Relaxed structures: P6/mmm TiB2(0001) on P63mc AlN(10-10)

10 cells of TiB2(0001) on 5 of AlN(10-10), with [14-50] along [2-423]; the film is strained by +0.7% and −3.5% in the plane and +0.5% along its normal. The learned potential PET-MAD placed the film on the substrate, for up to three pairs of terminations. DFT then relaxed up to 6 Å on each side of the interface, with the rest of the substrate held and the rest of the film rigid, and the same atoms of each slab alone.

The interface (70 Al, 80 B, 70 N and 40 Ti atoms), relaxed in r2SCAN+rVV10:
260
Lattice="-6.2031 4.9718 0 -3.1016 -9.9436 0 0 0 44.8" pbc="T T F"
N -6.205 -6.856 7.282
N -3.103 -6.856 7.282
N -6.205 -1.884 7.282
N -3.103 -1.884 7.282
N -6.205 3.088 7.282
Al -6.206 -5.106 7.479
Al -3.104 -5.106 7.479
Al -6.206 -0.134 7.479
Al -3.104 -0.134 7.479
Al -6.206 4.838 7.479
Al -4.653 -7.439 8.049
Al -7.755 -2.468 8.049
Al -4.653 -2.468 8.049
Al -1.552 -2.468 8.049
Al -4.653 2.504 8.049
N -7.757 -4.367 8.111
N -4.655 -4.367 8.111
N -1.553 -4.367 8.111
N -4.655 0.605 8.111
N -1.553 0.605 8.111
N -4.654 -6.879 9.922
N -7.755 -1.907 9.922
N -4.654 -1.907 9.922
N -1.552 -1.907 9.922
N -4.654 3.065 9.922
Al -7.755 -4.994 9.958
Al -4.654 -4.994 9.958
Al -7.755 -0.022 9.958
Al -4.654 -0.022 9.958
Al -1.552 -0.023 9.958
N -3.103 -9.357 10.808
Al -6.204 -7.454 10.804
Al -3.103 -7.454 10.804
N -6.205 -4.386 10.808
N -3.103 -4.386 10.808
Al -6.204 -2.482 10.804
Al -3.103 -2.482 10.804
N -6.205 0.586 10.808
N -3.103 0.586 10.808
Al -6.204 2.49 10.804
N -6.203 -6.878 12.602
N -3.102 -6.878 12.602
Al -6.203 -4.98 12.602
Al -3.102 -4.98 12.602
N -6.203 -1.906 12.602
N -3.102 -1.906 12.602
Al -6.203 -0.008 12.602
Al -3.102 -0.008 12.602
N -6.203 3.066 12.602
Al -6.203 4.963 12.602
Al -4.652 -7.466 13.498
N -7.754 -4.392 13.498
N -4.652 -4.392 13.498
N -1.551 -4.392 13.498
Al -7.754 -2.494 13.498
Al -4.652 -2.494 13.498
Al -1.551 -2.494 13.498
N -4.652 0.58 13.498
N -1.551 0.58 13.498
Al -4.652 2.478 13.498
N -4.652 -6.878 15.289
Al -7.754 -4.98 15.289
Al -4.652 -4.98 15.289
N -7.754 -1.906 15.289
N -4.652 -1.906 15.289
N -1.551 -1.906 15.289
Al -7.754 -0.008 15.289
Al -4.652 -0.008 15.289
Al -1.551 -0.008 15.289
N -4.652 3.066 15.289
N -3.102 -9.364 16.184
Al -3.102 -7.466 16.184
N -6.203 -4.392 16.184
N -3.102 -4.392 16.184
Al -6.203 -2.494 16.184
Al -3.102 -2.494 16.184
N -6.203 0.58 16.184
N -3.102 0.58 16.184
Al -6.203 2.478 16.184
Al -3.102 2.478 16.184
N -6.203 -6.878 17.975
N -3.102 -6.878 17.975
Al -6.203 -4.98 17.975
Al -3.102 -4.98 17.975
N -6.203 -1.906 17.975
N -3.102 -1.906 17.975
Al -6.203 -0.008 17.975
Al -3.102 -0.008 17.975
N -6.203 3.066 17.975
Al -6.203 4.963 17.975
Al -4.652 -7.466 18.87
N -7.754 -4.392 18.87
N -4.652 -4.392 18.87
N -1.551 -4.392 18.87
Al -7.754 -2.494 18.87
Al -4.652 -2.494 18.87
Al -1.551 -2.494 18.87
N -4.652 0.58 18.87
N -1.551 0.58 18.87
Al -4.652 2.478 18.87
N -4.648 -6.871 20.649
N -7.751 -1.895 20.634
N -4.658 -1.902 20.634
N -1.562 -1.899 20.648
N -4.643 3.075 20.645
Al -7.742 -4.974 20.679
Al -4.653 -4.976 20.695
Al -1.552 -4.972 20.683
Al -4.663 -0.003 20.673
Al -1.552 0 20.681
Al -6.197 -7.461 21.538
Al -3.088 -7.464 21.518
Al -6.205 -2.484 21.515
Al -3.118 -2.492 21.526
Al -6.203 2.488 21.514
N -3.085 -9.355 21.579
N -6.203 -4.385 21.633
N -3.098 -4.388 21.624
N -6.212 0.599 21.596
N -3.117 0.59 21.57
N -6.196 -1.83 23.246
N -6.168 -6.874 23.315
N -3.056 -6.868 23.279
N -3.188 -1.878 23.28
N -6.206 3.088 23.26
Al -9.273 -4.977 23.397
Al -3.157 0.015 23.384
Al -6.205 0.079 23.44
Al -6.197 -5.005 23.473
Al -3.09 -4.976 23.455
Al -4.58 -7.546 24.186
Al -4.719 -2.51 24.198
Al -7.68 -2.425 24.175
Al -1.623 -2.314 24.187
N -1.556 0.509 24.205
Al -4.662 2.558 24.218
N -4.663 -4.435 24.428
N -4.649 0.626 24.384
N -7.76 -4.367 24.473
N -1.536 -4.325 24.521
Ti -1.629 0.276 26.247
Ti -3.207 -4.634 26.332
Ti -8.124 -5.693 26.424
Ti -5.95 -3.704 26.362
Ti -6.674 -0.723 26.365
Ti -4.442 1.266 26.428
Ti -2.607 -7.696 26.504
Ti -5.391 -6.639 26.531
Ti -3.759 -1.678 26.531
Ti -1.028 -2.779 26.556
B -3.106 -9.34 27.975
B -4.24 -8.006 28.003
B -3.719 -6.337 28
B -2.06 -6.02 27.981
B -6.514 -5.337 28
B -4.843 -5.004 27.993
B -1.553 -4.38 28.015
B -7.639 -4.022 27.989
B -4.335 -3.359 27.989
B -2.675 -3.039 28.026
B -7.128 -2.369 27.988
B -5.468 -2.044 27.988
B -2.141 -1.371 28.019
B -0.49 -1.05 27.994
B -4.955 -0.391 27.982
B -3.276 -0.043 27.989
B -6.082 0.921 28.004
B -2.787 1.61 27.997
B -5.57 2.594 28.021
B -3.921 2.935 28.019
Ti -2.574 -7.677 29.616
Ti -5.367 -6.676 29.624
Ti -8.159 -5.678 29.623
Ti -3.198 -4.693 29.628
Ti -5.985 -3.691 29.616
Ti -1.018 -2.708 29.629
Ti -3.818 -1.701 29.622
Ti -6.608 -0.72 29.616
Ti -1.64 0.283 29.631
Ti -4.432 1.267 29.623
B -3.095 -9.331 31.245
B -4.224 -8.006 31.244
B -3.715 -6.348 31.245
B -2.053 -6.017 31.244
B -6.507 -5.354 31.245
B -4.844 -5.022 31.244
B -1.544 -4.359 31.245
B -7.635 -4.028 31.244
B -4.336 -3.365 31.245
B -2.673 -3.034 31.244
B -7.127 -2.371 31.245
B -5.464 -2.039 31.244
B -2.165 -1.376 31.245
B -0.502 -1.045 31.244
B -4.956 -0.382 31.245
B -3.293 -0.051 31.244
B -6.085 0.944 31.244
B -2.785 1.607 31.245
B -5.576 2.601 31.245
B -3.914 2.932 31.244
Ti -2.574 -7.674 32.861
Ti -5.365 -6.68 32.861
Ti -8.157 -5.686 32.861
Ti -3.194 -4.691 32.861
Ti -5.985 -3.697 32.861
Ti -1.023 -2.703 32.861
Ti -3.814 -1.708 32.861
Ti -6.606 -0.714 32.861
Ti -1.643 0.281 32.861
Ti -4.435 1.275 32.861
B -3.096 -9.333 34.468
B -4.224 -8.006 34.467
B -3.716 -6.349 34.468
B -2.053 -6.018 34.467
B -6.507 -5.355 34.468
B -4.845 -5.023 34.467
B -1.545 -4.361 34.468
B -7.636 -4.029 34.467
B -4.336 -3.366 34.468
B -2.674 -3.035 34.467
B -7.128 -2.372 34.468
B -5.465 -2.04 34.467
B -2.165 -1.378 34.468
B -0.502 -1.046 34.467
B -4.956 -0.383 34.468
B -3.294 -0.051 34.467
B -6.085 0.943 34.467
B -2.785 1.605 34.468
B -5.577 2.6 34.468
B -3.914 2.932 34.467
Ti -2.575 -7.677 36.109
Ti -5.367 -6.683 36.109
Ti -8.158 -5.689 36.109
Ti -3.196 -4.694 36.109
Ti -5.987 -3.7 36.109
Ti -1.025 -2.706 36.109
Ti -3.816 -1.711 36.109
Ti -6.608 -0.717 36.109
Ti -1.645 0.277 36.109
Ti -4.436 1.272 36.109
B -3.096 -9.334 37.632
B -4.228 -8.009 37.631
B -3.717 -6.351 37.632
B -2.056 -6.021 37.631
B -6.508 -5.357 37.632
B -4.848 -5.026 37.631
B -1.546 -4.363 37.632
B -7.639 -4.032 37.631
B -4.337 -3.368 37.632
B -2.677 -3.038 37.631
B -7.128 -2.374 37.632
B -5.468 -2.043 37.631
B -2.166 -1.38 37.632
B -0.506 -1.049 37.631
B -4.957 -0.385 37.632
B -3.297 -0.054 37.631
B -6.089 0.94 37.631
B -2.786 1.604 37.632
B -5.578 2.598 37.632
B -3.917 2.929 37.631

The strained slab of P6/mmm TiB2(0001) alone (80 B and 40 Ti atoms), relaxed in r2SCAN+rVV10:
120
Lattice="-6.2031 4.9718 0 -3.1016 -9.9436 0 0 0 25.6" pbc="T T F"
Ti -2.578 -7.635 7.219
Ti -5.369 -6.64 7.219
Ti -8.16 -5.646 7.219
Ti -3.198 -4.652 7.219
Ti -5.989 -3.657 7.219
Ti -1.027 -2.663 7.219
Ti -3.818 -1.669 7.219
Ti -6.609 -0.674 7.219
Ti -1.647 0.32 7.219
Ti -4.439 1.315 7.219
B -3.099 -9.293 8.769
B -4.227 -7.966 8.769
B -3.719 -6.31 8.769
B -2.056 -5.977 8.769
B -6.511 -5.315 8.769
B -4.847 -4.982 8.769
B -1.548 -4.321 8.769
B -7.639 -3.988 8.769
B -4.34 -3.327 8.769
B -2.676 -2.994 8.769
B -7.131 -2.332 8.769
B -5.468 -1.999 8.769
B -2.169 -1.338 8.769
B -0.505 -1.005 8.769
B -4.96 -0.343 8.769
B -3.296 -0.011 8.769
B -6.088 0.984 8.769
B -2.789 1.645 8.769
B -5.58 2.64 8.769
B -3.917 2.973 8.769
Ti -2.578 -7.635 10.394
Ti -5.369 -6.64 10.394
Ti -8.16 -5.646 10.394
Ti -3.198 -4.652 10.394
Ti -5.989 -3.657 10.394
Ti -1.027 -2.663 10.394
Ti -3.818 -1.669 10.394
Ti -6.61 -0.674 10.394
Ti -1.647 0.32 10.394
Ti -4.438 1.315 10.394
B -3.099 -9.292 12.018
B -4.227 -7.966 12.017
B -3.719 -6.309 12.018
B -2.056 -5.978 12.017
B -6.511 -5.314 12.018
B -4.848 -4.983 12.017
B -1.548 -4.32 12.018
B -7.639 -3.989 12.017
B -4.339 -3.326 12.018
B -2.677 -2.995 12.017
B -7.131 -2.331 12.018
B -5.468 -2 12.017
B -2.168 -1.337 12.018
B -0.505 -1.006 12.017
B -4.96 -0.343 12.018
B -3.297 -0.011 12.017
B -6.088 0.983 12.017
B -2.789 1.646 12.018
B -5.58 2.641 12.018
B -3.917 2.972 12.017
Ti -2.577 -7.635 13.634
Ti -5.369 -6.641 13.634
Ti -8.16 -5.646 13.634
Ti -3.198 -4.652 13.634
Ti -5.989 -3.658 13.634
Ti -1.027 -2.663 13.634
Ti -3.818 -1.669 13.634
Ti -6.609 -0.675 13.634
Ti -1.647 0.32 13.634
Ti -4.438 1.314 13.634
B -3.099 -9.293 15.241
B -4.228 -7.967 15.24
B -3.719 -6.31 15.241
B -2.057 -5.978 15.24
B -6.511 -5.316 15.241
B -4.848 -4.984 15.24
B -1.548 -4.321 15.241
B -7.64 -3.99 15.24
B -4.34 -3.327 15.241
B -2.677 -2.995 15.24
B -7.131 -2.333 15.241
B -5.469 -2.001 15.24
B -2.169 -1.338 15.241
B -0.506 -1.007 15.24
B -4.96 -0.344 15.241
B -3.297 -0.012 15.24
B -6.089 0.982 15.24
B -2.789 1.645 15.241
B -5.58 2.639 15.241
B -3.918 2.971 15.24
Ti -2.579 -7.638 16.882
Ti -5.371 -6.644 16.882
Ti -8.162 -5.649 16.882
Ti -3.199 -4.655 16.882
Ti -5.991 -3.661 16.882
Ti -1.028 -2.666 16.882
Ti -3.82 -1.672 16.882
Ti -6.611 -0.678 16.882
Ti -1.649 0.317 16.882
Ti -4.44 1.311 16.882
B -3.1 -9.295 18.405
B -4.231 -7.97 18.404
B -3.72 -6.312 18.405
B -2.06 -5.981 18.404
B -6.512 -5.318 18.405
B -4.852 -4.987 18.404
B -1.549 -4.323 18.405
B -7.643 -3.993 18.404
B -4.34 -3.329 18.405
B -2.68 -2.998 18.404
B -7.132 -2.335 18.405
B -5.472 -2.004 18.404
B -2.169 -1.34 18.405
B -0.509 -1.01 18.404
B -4.961 -0.346 18.405
B -3.301 -0.015 18.404
B -6.092 0.979 18.404
B -2.79 1.643 18.405
B -5.581 2.637 18.405
B -3.921 2.968 18.404

The interface (70 Al, 80 B, 70 N and 40 Ti atoms), relaxed in r2SCAN+rVV10:
260
Lattice="-6.2031 4.9718 0 -3.1016 -9.9436 0 0 0 43.2" pbc="T T F"
N -6.205 -6.856 6.571
N -3.103 -6.856 6.571
N -6.205 -1.884 6.571
N -3.103 -1.884 6.571
N -6.205 3.088 6.571
Al -6.206 -5.106 6.768
Al -3.104 -5.106 6.768
Al -6.206 -0.134 6.768
Al -3.104 -0.134 6.768
Al -6.206 4.838 6.768
Al -4.653 -7.439 7.338
Al -7.755 -2.468 7.338
Al -4.653 -2.468 7.338
Al -1.552 -2.468 7.338
Al -4.653 2.504 7.338
N -7.757 -4.367 7.401
N -4.655 -4.367 7.401
N -1.553 -4.367 7.401
N -4.655 0.605 7.401
N -1.553 0.605 7.401
N -4.654 -6.879 9.211
Al -7.755 -4.994 9.247
Al -4.654 -4.994 9.247
N -7.755 -1.907 9.211
N -4.654 -1.907 9.211
N -1.552 -1.907 9.211
Al -7.755 -0.022 9.247
Al -4.654 -0.022 9.247
Al -1.552 -0.023 9.247
N -4.654 3.065 9.211
N -3.103 -9.357 10.097
Al -6.204 -7.454 10.093
Al -3.103 -7.454 10.093
N -6.205 -4.386 10.097
N -3.103 -4.386 10.097
Al -6.204 -2.482 10.093
Al -3.103 -2.482 10.093
N -6.205 0.586 10.097
N -3.103 0.586 10.097
Al -6.204 2.49 10.093
N -6.203 -6.878 11.892
N -3.102 -6.878 11.892
Al -6.203 -4.98 11.892
Al -3.102 -4.98 11.892
N -6.203 -1.906 11.892
N -3.102 -1.906 11.892
Al -6.203 -0.008 11.892
Al -3.102 -0.008 11.892
N -6.203 3.066 11.892
Al -6.203 4.963 11.892
Al -4.652 -7.466 12.787
N -7.754 -4.392 12.787
N -4.652 -4.392 12.787
N -1.551 -4.392 12.787
Al -7.754 -2.494 12.787
Al -4.652 -2.494 12.787
Al -1.551 -2.494 12.787
N -4.652 0.58 12.787
N -1.551 0.58 12.787
Al -4.652 2.478 12.787
N -4.652 -6.878 14.578
Al -7.754 -4.98 14.578
Al -4.652 -4.98 14.578
N -7.754 -1.906 14.578
N -4.652 -1.906 14.578
N -1.551 -1.906 14.578
Al -7.754 -0.008 14.578
Al -4.652 -0.008 14.578
Al -1.551 -0.008 14.578
N -4.652 3.066 14.578
N -3.102 -9.364 15.473
Al -3.102 -7.466 15.473
N -6.203 -4.392 15.473
N -3.102 -4.392 15.473
Al -6.203 -2.494 15.473
Al -3.102 -2.494 15.473
N -6.203 0.58 15.473
N -3.102 0.58 15.473
Al -6.203 2.478 15.473
Al -3.102 2.478 15.473
N -6.203 -6.878 17.264
N -3.102 -6.878 17.264
Al -6.203 -4.98 17.264
Al -3.102 -4.98 17.264
N -6.203 -1.906 17.264
N -3.102 -1.906 17.264
Al -6.203 -0.008 17.264
Al -3.102 -0.008 17.264
N -6.203 3.066 17.264
Al -6.203 4.963 17.264
Al -4.652 -7.466 18.159
N -7.754 -4.392 18.159
N -4.652 -4.392 18.159
N -1.551 -4.392 18.159
Al -7.754 -2.494 18.159
Al -4.652 -2.494 18.159
Al -1.551 -2.494 18.159
N -4.652 0.58 18.159
N -1.551 0.58 18.159
Al -4.652 2.478 18.159
N -4.648 -6.873 19.942
N -7.749 -1.908 19.942
N -4.657 -1.917 19.939
N -1.554 -1.901 19.943
Al -4.656 -0.02 19.931
N -4.655 3.083 19.936
Al -7.757 -4.966 19.982
Al -4.652 -4.977 19.985
Al -7.743 -0.013 19.953
Al -1.561 0 19.958
Al -3.096 -7.458 20.842
Al -6.205 -7.441 20.821
Al -6.21 -2.509 20.842
Al -3.105 -2.509 20.819
N -6.177 0.583 20.846
N -3.136 0.598 20.84
Al -6.198 2.486 20.821
N -3.125 -9.353 20.871
N -6.205 -4.397 20.929
N -3.076 -4.397 20.872
N -3.095 -6.861 22.609
N -6.2 -6.84 22.596
N -6.192 -1.915 22.607
N -3.136 -1.898 22.583
Al -6.163 -0.047 22.624
Al -3.168 -0.031 22.608
N -6.185 3.105 22.59
Al -3.006 -4.986 22.689
Al -0.074 0.016 22.688
Al -6.217 -4.957 22.792
Al -4.653 -7.478 23.512
N -1.394 -4.292 23.491
Al -4.648 -2.544 23.523
Al -1.554 -2.425 23.452
N -1.706 0.549 23.494
Al -4.634 2.567 23.479
N -4.538 -4.448 23.592
N -7.883 -4.279 23.603
Al -7.763 -2.38 23.636
N -4.672 0.584 23.674
B -4.063 -0.153 25.11
B -2.287 0.198 25.058
B -7.051 0.764 25.091
B -4.084 -4.767 25.189
B -8.376 -4.223 25.215
B -5.278 1.135 25.194
B -3.375 -7.785 25.505
B -6.168 -6.79 25.496
B -2.873 -6.172 25.458
B -6.272 -2.2 25.487
B -4.598 -1.815 25.49
B -1.285 -1.222 25.496
B -7.444 -0.937 25.477
B -4.737 2.808 25.53
B -5.849 4.076 25.539
B -5.015 -8.054 25.571
B -5.693 -5.165 25.65
B -6.748 -3.822 25.638
B -3.498 -3.095 25.562
B -1.868 -2.788 25.571
Ti -5.757 -0.517 26.938
Ti -2.346 -4.5 26.953
Ti -0.798 0.482 26.956
Ti -3.602 1.48 26.972
Ti -6.395 2.453 27.038
Ti -4.502 -6.439 27.067
Ti -7.328 -5.495 27.064
Ti -5.115 -3.484 27.067
Ti -7.941 -2.529 27.072
Ti -2.954 -1.476 27.05
B -5.043 -8.14 28.639
B -6.171 -6.818 28.645
B -3.991 -4.819 28.641
B -8.459 -4.157 28.642
B -3.486 -3.159 28.649
B -1.829 -2.83 28.644
B -6.278 -2.157 28.644
B -4.616 -1.83 28.649
B -1.317 -1.175 28.646
B -7.405 -0.836 28.631
B -4.115 -0.176 28.618
B -2.447 0.155 28.62
B -6.903 0.812 28.617
B -5.239 1.144 28.62
B -5.861 4.127 28.649
B -3.385 -7.803 28.653
B -2.861 -6.145 28.652
B -5.66 -5.153 28.667
B -6.789 -3.822 28.662
B -4.733 2.798 28.652
Ti -4.52 -6.477 30.253
Ti -7.311 -5.482 30.253
Ti -2.348 -4.488 30.253
Ti -5.14 -3.494 30.253
Ti -7.931 -2.499 30.253
Ti -2.969 -1.505 30.253
Ti -5.76 -0.51 30.253
Ti -0.798 0.484 30.253
Ti -3.589 1.478 30.253
Ti -6.381 2.473 30.253
B -5.041 -8.133 31.871
B -3.378 -7.802 31.87
B -6.17 -6.808 31.87
B -2.87 -6.145 31.871
B -5.661 -5.15 31.871
B -3.998 -4.819 31.87
B -8.453 -4.156 31.871
B -6.79 -3.825 31.87
B -3.49 -3.162 31.871
B -1.827 -2.83 31.87
B -6.282 -2.167 31.871
B -4.619 -1.836 31.87
B -1.319 -1.173 31.871
B -7.41 -0.842 31.87
B -4.111 -0.178 31.871
B -2.448 0.153 31.87
B -6.902 0.816 31.871
B -5.239 1.147 31.87
B -4.731 2.805 31.871
B -5.859 4.13 31.87
Ti -4.521 -6.477 33.471
Ti -7.312 -5.482 33.471
Ti -2.349 -4.488 33.471
Ti -5.141 -3.494 33.471
Ti -7.932 -2.499 33.471
Ti -2.97 -1.505 33.471
Ti -5.761 -0.511 33.471
Ti -0.799 0.484 33.471
Ti -3.59 1.478 33.471
Ti -6.381 2.473 33.471
B -5.045 -8.135 35.101
B -3.38 -7.803 35.1
B -6.171 -6.808 35.1
B -2.874 -6.146 35.101
B -5.665 -5.152 35.101
B -4 -4.82 35.1
B -8.456 -4.158 35.101
B -6.791 -3.825 35.1
B -3.494 -3.163 35.101
B -1.829 -2.831 35.1
B -6.285 -2.169 35.101
B -4.62 -1.836 35.1
B -1.323 -1.175 35.101
B -7.412 -0.842 35.1
B -4.114 -0.18 35.101
B -2.449 0.152 35.1
B -6.906 0.814 35.101
B -5.24 1.147 35.1
B -4.735 2.803 35.101
B -5.861 4.13 35.1
Ti -4.522 -6.477 36.693
Ti -7.313 -5.483 36.693
Ti -2.351 -4.488 36.693
Ti -5.142 -3.494 36.693
Ti -7.933 -2.5 36.693
Ti -2.971 -1.505 36.693
Ti -5.762 -0.511 36.693
Ti -0.8 0.484 36.693
Ti -3.591 1.478 36.693
Ti -6.383 2.472 36.693

The strained slab of P6/mmm TiB2(0001) alone (80 B and 40 Ti atoms), relaxed in r2SCAN+rVV10:
120
Lattice="-6.2031 4.9718 0 -3.1016 -9.9436 0 0 0 25.6" pbc="T T F"
B -5.151 -8.185 7.176
B -3.505 -7.861 7.176
B -6.296 -6.867 7.176
B -2.98 -6.197 7.176
B -5.772 -5.202 7.176
B -4.125 -4.878 7.176
B -8.563 -4.208 7.176
B -6.916 -3.884 7.176
B -3.601 -3.213 7.176
B -1.954 -2.889 7.176
B -6.392 -2.219 7.176
B -4.745 -1.895 7.176
B -1.429 -1.225 7.176
B -7.537 -0.901 7.176
B -4.221 -0.23 7.176
B -2.574 0.094 7.176
B -7.012 0.764 7.176
B -5.366 1.088 7.176
B -4.841 2.753 7.176
B -5.986 4.071 7.176
Ti -4.638 -6.532 8.684
Ti -7.43 -5.537 8.684
Ti -2.467 -4.543 8.684
Ti -5.258 -3.549 8.684
Ti -8.05 -2.554 8.684
Ti -3.087 -1.56 8.684
Ti -5.879 -0.566 8.684
Ti -0.916 0.429 8.684
Ti -3.708 1.423 8.684
Ti -6.499 2.418 8.684
B -5.16 -8.19 10.344
B -3.496 -7.857 10.344
B -6.287 -6.862 10.344
B -2.989 -6.201 10.344
B -5.78 -5.207 10.344
B -4.116 -4.874 10.344
B -8.572 -4.212 10.344
B -6.908 -3.879 10.344
B -3.609 -3.218 10.344
B -1.945 -2.885 10.344
B -6.401 -2.224 10.344
B -4.736 -1.89 10.344
B -1.438 -1.229 10.344
B -7.528 -0.896 10.344
B -4.23 -0.235 10.344
B -2.565 0.098 10.344
B -7.021 0.759 10.344
B -5.357 1.093 10.344
B -4.85 2.748 10.344
B -5.977 4.076 10.344
Ti -4.638 -6.532 11.966
Ti -7.43 -5.537 11.966
Ti -2.467 -4.543 11.966
Ti -5.258 -3.549 11.966
Ti -8.05 -2.554 11.966
Ti -3.087 -1.56 11.966
Ti -5.879 -0.566 11.966
Ti -0.916 0.429 11.966
Ti -3.708 1.423 11.966
Ti -6.499 2.418 11.966
B -5.16 -8.188 13.583
B -3.497 -7.857 13.583
B -6.288 -6.863 13.583
B -2.988 -6.2 13.583
B -5.78 -5.205 13.583
B -4.117 -4.874 13.583
B -8.571 -4.211 13.583
B -6.908 -3.88 13.583
B -3.609 -3.217 13.583
B -1.946 -2.885 13.583
B -6.4 -2.222 13.583
B -4.737 -1.891 13.583
B -1.438 -1.228 13.583
B -7.529 -0.897 13.583
B -4.229 -0.234 13.583
B -2.566 0.098 13.583
B -7.021 0.761 13.583
B -5.358 1.092 13.583
B -4.849 2.75 13.583
B -5.978 4.075 13.583
Ti -4.639 -6.532 15.184
Ti -7.43 -5.537 15.184
Ti -2.468 -4.543 15.184
Ti -5.259 -3.549 15.184
Ti -8.051 -2.554 15.184
Ti -3.088 -1.56 15.184
Ti -5.88 -0.566 15.184
Ti -0.917 0.429 15.184
Ti -3.709 1.423 15.184
Ti -6.5 2.417 15.184
B -5.163 -8.19 16.814
B -3.498 -7.858 16.812
B -6.289 -6.863 16.812
B -2.992 -6.201 16.814
B -5.784 -5.207 16.814
B -4.118 -4.875 16.812
B -8.575 -4.213 16.814
B -6.91 -3.88 16.812
B -3.612 -3.218 16.814
B -1.947 -2.886 16.812
B -6.404 -2.224 16.814
B -4.739 -1.892 16.812
B -1.441 -1.23 16.814
B -7.53 -0.897 16.812
B -4.233 -0.235 16.814
B -2.568 0.097 16.812
B -7.024 0.759 16.814
B -5.359 1.092 16.812
B -4.853 2.748 16.814
B -5.979 4.075 16.812
Ti -4.64 -6.532 18.406
Ti -7.432 -5.538 18.406
Ti -2.469 -4.543 18.406
Ti -5.26 -3.549 18.406
Ti -8.052 -2.555 18.406
Ti -3.089 -1.56 18.406
Ti -5.881 -0.566 18.406
Ti -0.918 0.428 18.406
Ti -3.71 1.423 18.406
Ti -6.501 2.417 18.406
